Relaxed structures: P6/mmm YSi2(11-20) on P21/m Ta2Se3(10-1)

5 cells of YSi2(11-20) on 4 of Ta2Se3(10-1), with [1-10-2] along [111]; the film is strained by −0.6% and −2.7% in the plane and +2.3% along its normal. The learned potential PET-MAD placed the film on the substrate, for up to three pairs of terminations. DFT then relaxed up to 6 Å on each side of the interface, with the rest of the substrate held and the rest of the film rigid, and the same atoms of each slab alone.

The interface (48 Se, 60 Si, 32 Ta and 30 Y atoms), relaxed in r2SCAN+rVV10:
170
Lattice="3.415 9.912 0 -13.6598 0 0 0 0 35.84" pbc="T T F"
Se -11.094 6.409 6.729
Se -7.679 6.409 6.729
Se -4.265 6.409 6.729
Se -0.85 6.409 6.729
Se -9.386 9.642 6.86
Se -5.971 9.642 6.86
Se -2.556 9.642 6.86
Se 0.859 9.642 6.86
Se -9.386 3.419 7.155
Se -5.971 3.419 7.155
Se -2.556 3.419 7.155
Se 0.859 3.419 7.155
Ta -11.093 1.585 7.677
Ta -7.678 1.585 7.677
Ta -4.263 1.585 7.677
Ta -0.848 1.585 7.677
Ta -7.682 8.292 8.443
Ta -4.267 8.292 8.443
Ta -0.852 8.292 8.443
Ta 2.563 8.292 8.443
Ta -9.389 5.808 8.554
Ta -5.974 5.808 8.554
Ta -2.559 5.808 8.554
Ta 0.856 5.808 8.554
Ta -9.387 2.616 9.693
Ta -5.973 2.616 9.693
Ta -2.558 2.616 9.693
Ta 0.857 2.616 9.693
Se -11.094 0.7 10.02
Se -7.679 0.7 10.02
Se -4.264 0.7 10.02
Se -0.849 0.7 10.02
Se -9.389 7.702 10.228
Se -5.974 7.702 10.228
Se -2.56 7.702 10.228
Se 0.855 7.702 10.228
Se -11.094 4.604 10.329
Se -7.679 4.604 10.329
Se -4.264 4.604 10.329
Se -0.849 4.604 10.329
Se -5.968 2.521 12.579
Se 0.847 2.504 12.624
Se -9.392 2.479 12.685
Se -2.561 2.455 12.739
Se -4.24 9.249 12.727
Se -0.819 9.246 12.798
Se 2.529 9.261 12.791
Se -7.674 9.243 12.882
Se 0.844 6.297 13.042
Se -9.399 6.333 13.078
Se -5.947 6.309 13.05
Se -2.555 6.292 13.12
Ta -11.097 4.438 13.404
Ta -4.26 4.419 13.435
Ta -7.683 4.46 13.38
Ta -0.854 4.42 13.473
Ta -7.455 1.258 14.368
Ta -4.51 1.255 14.422
Ta -0.645 1.244 14.461
Ta -11.339 1.293 14.452
Ta -5.83 8.565 14.561
Ta -2.567 8.64 14.562
Ta 0.866 8.567 14.606
Ta -9.476 8.652 14.603
Ta 0.865 5.439 15.437
Ta -9.351 5.407 15.465
Ta -2.581 5.392 15.535
Ta -5.955 5.461 15.499
Se -7.654 3.547 15.808
Se -4.302 3.532 15.908
Se -11.089 3.579 15.882
Se -0.813 3.564 16.013
Se -9.348 0.648 16.084
Se -2.594 0.647 16.141
Se -7.669 7.404 16.196
Se -4.222 7.385 16.232
Se -0.858 7.352 16.175
Se -11.096 7.285 16.269
Se -12.805 0.521 16.394
Se -6.029 0.524 16.369
Si -5.9 5.27 18.205
Si -3.396 5.255 18.715
Y -4.146 1.944 18.802
Si -8.374 4.969 18.841
Y -7.593 0.033 18.95
Si -6.981 3.026 18.923
Si -0.152 6.91 18.946
Si -1.316 1.079 19.013
Si -11.577 3.017 19.005
Y -0.728 3.979 19.039
Si -10.294 9.006 19.026
Si -1.318 8.96 19.002
Si -10.417 0.952 19.133
Y -11.028 6.062 19.09
Y -7.563 7.928 19.136
Si -4.823 7.061 19.516
Si -3.11 4.047 20.829
Si -6.435 2.038 20.982
Si -1.913 2.041 21.043
Si -8.676 5.958 21.008
Si 0.373 5.98 21.047
Y 0.953 8.965 21.043
Si -1.91 9.905 21.031
Y -12.68 1.005 21.14
Y -9.269 2.958 21.081
Si -12.115 3.968 21.065
Y -2.399 6.949 21.091
Si -9.892 7.967 21.075
Si -6.317 9.749 21.115
Y -5.897 4.919 21.222
Si -4.761 7.054 22.897
Si -3.563 4.964 23.042
Si -10.372 0.939 23.075
Si -1.317 0.994 23.053
Y -4.139 1.972 23.109
Si -11.525 2.949 23.075
Si -6.988 2.927 23.084
Y -0.727 3.946 23.142
Si -8.164 4.915 23.061
Y -10.969 5.935 23.118
Si -0.136 6.919 23.107
Si -10.409 8.909 23.117
Si -1.27 8.92 23.061
Y -4.108 9.904 23.126
Y -7.58 7.883 23.151
Y -12.651 0.926 25.084
Si -6.392 1.925 25.106
Si -1.832 1.911 25.108
Y -9.236 2.909 25.084
Si -12.077 3.894 25.108
Si -2.977 3.908 25.106
Y -5.821 4.891 25.084
Si -8.662 5.876 25.108
Si 0.438 5.89 25.106
Y -2.406 6.874 25.084
Si -9.807 7.873 25.106
Si -5.247 7.859 25.108
Y 1.009 8.856 25.084
Si -1.832 9.841 25.108
Si -6.392 9.855 25.106
Si -10.355 0.894 27.16
Si -1.288 0.96 27.161
Y -4.115 1.918 27.168
Si -11.533 2.942 27.161
Si -6.94 2.877 27.16
Y -0.7 3.9 27.168
Si -8.118 4.925 27.161
Si -3.525 4.859 27.16
Y -10.945 5.883 27.168
Si -0.11 6.841 27.16
Si -4.703 6.907 27.161
Y -7.53 7.865 27.168
Si -10.355 8.824 27.16
Si -1.288 8.889 27.161
Y -4.115 9.848 27.168
Y -12.654 0.929 29
Y -9.239 2.912 29
Y -5.824 4.894 29
Y -2.409 6.877 29
Y 1.006 8.859 29
Si -1.815 1.878 29.269
Si -6.415 1.967 29.269
Si -12.06 3.86 29.269
Si -3 3.949 29.269
Si -8.645 5.842 29.269
Si 0.415 5.932 29.269
Si -5.23 7.825 29.269
Si -9.83 7.914 29.269
Si -1.815 9.807 29.269
Si -6.415 9.897 29.269

The strained slab of P6/mmm YSi2(11-20) alone (60 Si and 30 Y atoms), relaxed in r2SCAN+rVV10:
90
Lattice="3.415 9.912 0 -13.6598 0 0 0 0 24" pbc="T T F"
Si -10.35 0.926 6.864
Si -1.326 0.984 6.864
Si -6.935 2.908 6.864
Si -11.571 2.967 6.864
Si -8.156 4.949 6.864
Si -3.52 4.891 6.864
Si -4.741 6.932 6.864
Si -0.105 6.873 6.864
Si -10.35 8.855 6.864
Si -1.326 8.914 6.864
Y -4.13 1.946 7.128
Y -0.715 3.928 7.127
Y -10.96 5.911 7.127
Y -7.545 7.893 7.127
Y -4.13 9.876 7.128
Y -12.668 0.955 8.976
Si -1.834 1.923 8.96
Si -6.427 1.968 8.96
Y -9.253 2.937 8.976
Si -12.079 3.905 8.96
Si -3.012 3.951 8.96
Y -5.838 4.92 8.976
Si -8.664 5.888 8.96
Si 0.403 5.933 8.96
Y -2.423 6.902 8.976
Si -9.842 7.915 8.96
Si -5.249 7.87 8.96
Y 0.992 8.884 8.976
Si -6.427 9.898 8.96
Si -1.834 9.853 8.96
Si -10.384 0.954 10.993
Si -1.29 0.953 10.993
Y -4.129 1.945 11.037
Si -11.535 2.935 10.993
Si -6.969 2.937 10.994
Y -0.714 3.927 11.037
Si -8.12 4.918 10.993
Si -3.554 4.919 10.994
Y -10.959 5.91 11.037
Si -4.705 6.9 10.993
Si -0.139 6.901 10.994
Y -7.544 7.892 11.037
Si -10.384 8.884 10.993
Si -1.29 8.883 10.993
Y -4.129 9.874 11.037
Y -12.667 0.952 12.999
Si -1.849 1.937 13.023
Si -6.408 1.951 13.021
Y -9.252 2.935 12.999
Si -12.093 3.92 13.023
Si -2.993 3.934 13.021
Y -5.837 4.917 12.999
Si -8.678 5.902 13.023
Si 0.422 5.916 13.021
Y -2.422 6.899 12.999
Si -9.823 7.898 13.021
Si -5.263 7.884 13.023
Y 0.993 8.882 12.999
Si -6.408 9.881 13.021
Si -1.849 9.867 13.023
Si -10.371 0.92 15.075
Si -1.305 0.986 15.076
Y -4.131 1.944 15.083
Si -6.956 2.902 15.075
Si -11.549 2.968 15.076
Y -0.716 3.926 15.083
Si -3.541 4.885 15.075
Si -8.134 4.95 15.076
Y -10.961 5.909 15.083
Si -4.72 6.933 15.076
Si -0.127 6.867 15.075
Y -7.546 7.891 15.083
Si -10.371 8.85 15.075
Si -1.305 8.915 15.076
Y -4.131 9.873 15.083
Y -12.67 0.955 16.914
Y -9.255 2.938 16.914
Y -5.84 4.92 16.914
Y -2.425 6.903 16.914
Y 0.99 8.885 16.914
Si -9.846 0.01 17.184
Si -1.831 1.903 17.184
Si -6.431 1.993 17.184
Si -12.076 3.886 17.184
Si -3.016 3.975 17.184
Si -8.661 5.868 17.184
Si 0.399 5.958 17.184
Si -9.846 7.94 17.184
Si -5.246 7.851 17.184
Si -1.831 9.833 17.184
